Relaxed surfaces of BaB4S7 (Pmn21)

Miller indices refer to the conventional cell with roughly a = 13.5 Å, b = 5.6 Å, c = 5.4 Å. A slab's termination, or an adsorbate's site, needn't be the most stable one. Unless it was free, the lattice is the bulk crystal's, which may come from another functional.

A (010) slab (16 B, 4 Ba and 28 S atoms), relaxed in r2SCAN with the first 24 atoms held:
48
Lattice="5.38 0 0 0 13.3859 0 0 0 25.244" pbc="T T F"
S 2.661 1.717 10.715
S 2.661 11.669 10.715
B 0.489 5.03 10.789
B 0.489 8.356 10.789
S 2.398 4.976 11.018
S 2.398 8.41 11.018
Ba 5.372 0 11.512
B 3.058 3.321 11.639
S 5.238 6.693 11.558
B 3.058 10.065 11.639
S 5.083 3.519 11.762
S 5.083 9.867 11.762
S 2.393 3.174 13.482
S 2.393 10.212 13.482
B 0.368 3.372 13.605
B 0.368 10.014 13.605
S 2.548 0 13.686
Ba 2.682 6.693 13.732
S 5.088 1.717 14.226
S 5.088 11.669 14.226
B 3.179 1.663 14.455
S 5.351 4.976 14.529
S 5.351 8.41 14.529
B 3.179 11.723 14.455
S 2.278 3.187 7.931
S 2.278 10.199 7.931
S 2.447 0 8.106
S 5.002 1.678 8.433
Ba 2.705 6.693 8.441
S 5.002 11.708 8.433
B 0.541 3.198 8.451
B 0.541 10.188 8.451
B 3.114 1.663 8.828
B 3.114 11.723 8.828
S 5.32 4.911 8.928
S 5.32 8.475 8.928
S 2.63 1.782 16.316
S 2.63 11.604 16.316
B 0.424 5.03 16.416
B 0.424 8.356 16.416
Ba 0.015 0 16.803
B 3.231 3.495 16.793
S 2.312 5.015 16.811
S 2.312 8.371 16.811
B 3.231 9.89 16.793
S 5.137 6.693 17.138
S 4.968 3.506 17.313
S 4.968 9.88 17.313

A (010) slab (16 B, 4 Ba and 28 S atoms), relaxed in r2SCAN:
48
Lattice="5.38 0 0 0 13.3859 0 0 0 25.1952" pbc="T T F"
S 2.747 1.792 7.728
S 2.747 11.594 7.728
S 2.362 4.989 8.166
S 2.362 8.396 8.166
Ba 0.019 0 8.547
B 0.636 5.141 8.51
S 5.057 6.693 8.484
B 0.636 8.245 8.51
B 2.814 3.205 8.772
B 2.814 10.181 8.772
S 5.112 3.599 8.987
S 5.112 9.787 8.987
S 2.387 3.191 10.687
S 2.387 10.195 10.687
S 2.525 0 10.837
B 0.408 3.349 10.811
B 0.408 10.037 10.811
Ba 2.786 6.693 11.08
S 5.085 1.683 11.343
S 5.085 11.703 11.343
B 3.181 1.646 11.599
B 3.181 11.74 11.599
S 0.007 4.968 11.737
S 0.007 8.418 11.737
S 2.697 1.725 13.458
S 2.697 11.661 13.458
B 0.491 5.047 13.596
B 0.491 8.339 13.596
S 2.395 5.01 13.852
S 2.395 8.376 13.852
Ba 0.096 0 14.115
B 3.098 3.344 14.384
S 5.215 6.693 14.358
B 3.098 10.042 14.384
S 5.077 3.502 14.508
S 5.077 9.884 14.508
S 2.422 3.094 16.208
S 2.422 10.292 16.208
B 0.124 3.488 16.424
B 0.124 9.898 16.424
Ba 2.709 6.693 16.648
S 2.367 0 16.711
B 3.326 1.552 16.685
B 3.326 11.834 16.685
S 5.052 1.704 17.03
S 5.052 11.682 17.03
S 0.057 4.901 17.467
S 0.057 8.485 17.467

A (110) slab (16 B, 4 Ba and 28 S atoms), relaxed in r2SCAN:
48
Lattice="5.38 0 0 0 14.503 0 0 0 25.6308" pbc="T T F"
S 5.33 5.869 7.883
S 2.304 3.882 8.025
S 2.288 9.687 8.237
S 4.981 11.147 8.304
B 0.557 4.308 8.356
S 2.736 0.818 8.928
B 0.579 9.816 8.985
B 3.284 10.917 9.051
B 2.865 2.58 9.304
S 5.045 2.984 9.405
Ba 2.687 6.463 9.786
S 5.379 8.517 10.114
Ba 5.378 14.329 10.309
S 2.75 12.055 10.377
S 2.339 3.287 11.081
B 0.338 3.508 11.167
S 5.313 5.36 11.401
B 0.523 9.111 11.915
B 3.086 10.994 11.96
S 2.43 9.237 12.076
S 5.113 10.894 12.117
S 2.545 0.405 12.406
S 5.059 2.233 12.391
B 3.147 2.261 12.538
B 0.457 6.065 13.093
S 2.369 6.093 13.24
S 5.235 7.92 13.225
S 2.423 11.935 13.513
S 5.12 13.591 13.555
B 0.396 11.835 13.671
B 3.213 13.717 13.716
S 2.623 2.965 14.23
B 3.028 4.818 14.463
S 5.029 5.038 14.55
Ba 2.688 8.499 15.322
S 0.06 10.773 15.254
S 2.689 14.312 15.517
Ba 5.377 1.862 15.845
S 2.355 5.341 16.226
B 0.175 5.746 16.326
B 0.594 11.911 16.58
B 3.269 13.012 16.646
S 0.046 7.507 16.703
B 3.247 4.017 17.275
S 2.291 11.681 17.327
S 4.978 13.142 17.393
S 4.994 4.444 17.606
S 2.64 2.456 17.748

A (101) slab (24 B, 6 Ba and 42 S atoms), relaxed in r2SCAN with the first 24 atoms held:
72
Lattice="5.5816 0 0 0 14.4266 0 0 0 29.8727" pbc="T T F"
Ba 4.472 0.003 12.892
Ba 1.11 7.216 12.892
S 1.604 1.702 13.27
S 3.978 8.915 13.27
S 4.722 3.376 13.937
S 0.86 10.589 13.937
B 0.983 2.992 14.499
B 4.598 10.205 14.499
S 1.907 4.628 14.728
S 3.675 11.841 14.728
B 3.749 4.484 15.229
B 1.833 11.698 15.229
S 4.517 6.263 15.264
S 1.064 13.476 15.264
S 3.675 0.601 16.009
S 1.907 7.814 16.009
S 0.86 2.052 16.304
S 4.722 9.266 16.304
B 1.833 0.358 16.47
B 3.749 7.571 16.47
B 4.598 1.941 16.975
S 3.978 3.722 16.981
B 0.983 9.154 16.975
S 1.604 10.936 16.981
S 1.708 4.209 7.645
S 3.873 11.422 7.645
Ba 4.56 2.761 8.221
Ba 1.022 9.975 8.221
S 4.856 5.85 8.55
S 0.726 13.064 8.55
B 1.127 5.551 8.668
B 4.455 12.764 8.668
S 2.051 6.896 9.515
S 3.531 14.11 9.515
B 3.919 6.653 10.028
B 1.663 13.866 10.028
S 0.968 1.235 10.23
S 4.614 8.448 10.23
S 3.595 2.676 11.09
S 1.987 9.889 11.09
S 0.797 4.118 11.286
S 4.785 11.332 11.286
B 1.723 2.481 11.504
B 3.859 9.694 11.504
S 3.98 5.838 11.84
S 1.601 13.051 11.84
B 4.609 4.043 11.901
B 0.973 11.256 11.901
Ba 1.089 5.193 17.708
Ba 4.493 12.406 17.708
S 3.964 6.925 18.295
S 1.618 14.139 18.295
S 4.741 1.383 18.944
S 0.841 8.597 18.944
B 1.027 1.077 19.436
B 4.555 8.29 19.436
S 1.916 2.668 19.716
S 3.666 9.881 19.716
B 3.707 2.434 20.249
B 1.874 9.648 20.249
S 4.625 4.154 20.477
S 0.956 11.368 20.477
B 3.726 5.595 20.972
B 1.856 12.809 20.972
S 1.902 5.502 21.239
S 3.68 12.715 21.239
S 4.733 7.178 21.286
S 0.849 14.391 21.286
B 1.057 7.089 21.399
B 4.525 14.302 21.399
S 3.833 1.46 21.909
S 1.749 8.673 21.909

A (011) slab (24 B, 6 Ba and 42 S atoms), relaxed in r2SCAN with the first 26 atoms held:
72
Lattice="7.7523 0 0 0 13.3859 0 0 0 27.548" pbc="T T F"
S 2.731 0 11.774
Ba 2.672 6.693 11.901
B 6.093 5.03 12.154
S 7.084 6.693 12.233
B 6.093 8.356 12.154
Ba 6.959 0 12.297
S 7.339 3.519 12.263
S 7.339 9.867 12.263
B 2.847 1.663 12.761
B 2.847 11.723 12.761
S 4.533 1.717 13.666
S 4.933 4.976 13.688
S 4.933 8.41 13.688
S 4.533 11.669 13.666
S 1.357 1.717 13.977
B 0.453 3.372 14.021
B 0.453 10.014 14.021
S 1.357 11.669 13.977
S 1.393 4.976 14.376
S 1.393 8.41 14.376
B 4.922 3.321 14.593
B 4.922 10.065 14.593
S 6.71 3.174 15.393
S 6.71 10.212 15.393
S 6.75 0 15.647
Ba 6.69 6.693 15.774
S 2.918 6.693 7.93
S 6.608 0 7.971
S 3.399 3.664 8.367
S 3.399 9.722 8.367
Ba 2.854 0 8.613
B 2.328 5.129 8.714
B 2.328 8.257 8.714
B 6.593 1.43 9.21
B 6.593 11.956 9.21
S 0.51 1.965 9.571
S 0.51 11.421 9.571
S 0.881 5.086 9.774
S 0.881 8.3 9.774
S 5.022 1.704 10.046
S 5.022 11.682 10.046
B 4.16 3.469 10.131
B 4.16 9.917 10.131
S 5.198 4.98 10.447
S 5.198 8.406 10.447
B 0.909 3.453 10.783
B 0.909 9.933 10.783
S 2.691 3.201 11.516
S 2.691 10.185 11.516
B 2.431 5.043 15.979
S 3.42 6.693 16.007
B 2.431 8.343 15.979
S 3.644 3.523 16.083
S 3.644 9.862 16.083
Ba 3.218 0 16.396
B 6.842 1.658 16.676
B 6.842 11.728 16.676
S 1.215 4.944 17.473
S 1.215 8.442 17.473
S 0.747 1.707 17.692
S 0.747 11.679 17.692
S 5.377 1.737 17.868
B 4.587 3.482 17.924
B 4.587 9.904 17.924
S 5.377 11.649 17.868
B 1.596 3.236 18.07
B 1.596 10.149 18.07
S 5.607 4.926 18.32
S 5.607 8.459 18.32
S 3.055 3.074 19.158
Ba 3.367 6.693 19.226
S 3.055 10.312 19.158
